Relaxed crystal structures

MoPO4 (Cmcm), relaxed in r2SCAN+U:
{"group": "Cmcm", "cell": {"a": 5.301, "b": 8.093, "c": 6.625}, "sites": [["Mo", "4a", 0, 0, 0], ["P", "4c", 0, 0.352, 0.25], ["O", "8f", 0, 0.2539, 0.0567], ["O", "8g", 0.2401, 0.4667, 0.25]]}

MoO(OH) (Pmn21), relaxed in r2SCAN+U:
{"group": "Pmn2_1", "cell": {"a": 3.181, "b": 4.541, "c": 5.237}, "sites": [["Mo", "2a", 0, 0.2636, 0], ["O", "2a", 0, 0.4775, 0.3569], ["O", "2a", 0, 0.0248, 0.6377], ["H", "2a", 0, 0.2062, 0.5189]]}

CuMoO4 (Cmcm), relaxed in r2SCAN+U:
{"group": "Cmcm", "cell": {"a": 5.629, "b": 9.251, "c": 5.888}, "sites": [["Cu", "4a", 0, 0, 0], ["Mo", "4c", 0, 0.3619, 0.25], ["O", "8f", 0, 0.2528, 0.0153], ["O", "8g", 0.2674, 0.4789, 0.25]]}

Mn3MoO6 (R3), relaxed in r2SCAN+U:
{"group": "R3", "cell": {"a": 5.302, "c": 14.007}, "sites": [["Mo", "3a", 0, 0, 0], ["Mn", "3a", 0, 0, 0.2797], ["Mn", "3a", 0, 0, 0.5068], ["Mn", "3a", 0, 0, 0.7888], ["O", "9b", 0.0334, 0.3247, 0.0632], ["O", "9b", 0.6249, 0.9429, 0.57]]}

GaMoO3 (P63/mmc), relaxed in r2SCAN+U:
{"group": "P6_3/mmc", "cell": {"a": 3.277, "c": 12.065}, "sites": [["Mo", "2a", 0, 0, 0], ["Ga", "2c", "1/3", "2/3", 0.25], ["O", "2b", 0, 0, 0.25], ["O", "4f", "1/3", "2/3", 0.0861]]}

FeMoO3 (P63/mmc), relaxed in r2SCAN+U:
{"group": "P6_3/mmc", "cell": {"a": 3.3, "c": 12.207}, "sites": [["Mo", "2a", 0, 0, 0], ["Fe", "2c", "1/3", "2/3", 0.25], ["O", "2b", 0, 0, 0.25], ["O", "4f", "1/3", "2/3", 0.0835]]}

Fe2MoO6 (Pm), relaxed in r2SCAN+U:
{"group": "Pm", "cell": {"a": 5.661, "b": 6.737, "c": 6.698, "beta": 104.74}, "sites": [["Fe", "2c", 0, 0.2509, 0], ["Fe", "1a", 0.4955, 0, -0.0192], ["Fe", "1b", 0.5058, 0.5, 0.008], ["Mo", "1a", 0.2959, 0, 0.4019], ["Mo", "1b", 0.7219, 0.5, 0.5826], ["O", "1a", 0.1564, 0, 0.9759], ["O", "1b", 0.1778, 0.5, 1.0127], ["O", "2c", 0.6704, 0.2452, 0.0047], ["O", "2c", 0.1222, 0.216, 0.3088], ["O", "1a", 0.5525, 0, 0.2974], ["O", "1a", 0.4035, 0, 0.6739], ["O", "2c", 0.8966, 0.2902, 0.6896], ["O", "1b", 0.4712, 0.5, 0.6957], ["O", "1b", 0.6285, 0.5, 0.3102]]}

FeMoO3 (R-3), relaxed in r2SCAN+U:
{"group": "R-3", "cell": {"a": 5.153, "c": 14.467}, "sites": [["Fe", "6c", 0, 0, 0.3543], ["Mo", "6c", 0, 0, 0.152], ["O", "18f", 0.302, 0.9912, 0.2533]]}

FeMoO3 (Pnma), relaxed in r2SCAN+U:
{"group": "Pnma", "cell": {"a": 5.992, "b": 3.237, "c": 12.579}, "sites": [["Fe", "4c", 0.3682, 0.25, 0.1628], ["Mo", "4c", 0.8588, 0.75, 0.0933], ["O", "4c", 0.641, 0.25, 0.0915], ["O", "4c", 0.3594, 0.75, 0.2423], ["O", "4c", 0.1007, 0.25, 0.0775]]}

Fe3MoO6 (Cm), relaxed in r2SCAN+U:
{"group": "Cm", "cell": {"a": 12.713, "b": 3.156, "c": 5.964, "beta": 103.02}, "sites": [["Fe", "2a", 0.089, 0, 0.8], ["Fe", "2a", 0.9108, 0, 0.2114], ["Fe", "2a", 0.6519, 0, 0.3129], ["Mo", "2a", 0.3378, 0, 0.6801], ["O", "2a", 0.1568, 0, 0.1117], ["O", "2a", 0.8373, 0, 0.9053], ["O", "2a", 0.4958, 0, 0.2633], ["O", "2a", 0.5043, 0, 0.7533], ["O", "2a", 0.8205, 0, 0.4286], ["O", "2a", 0.167, 0, 0.5632]]}
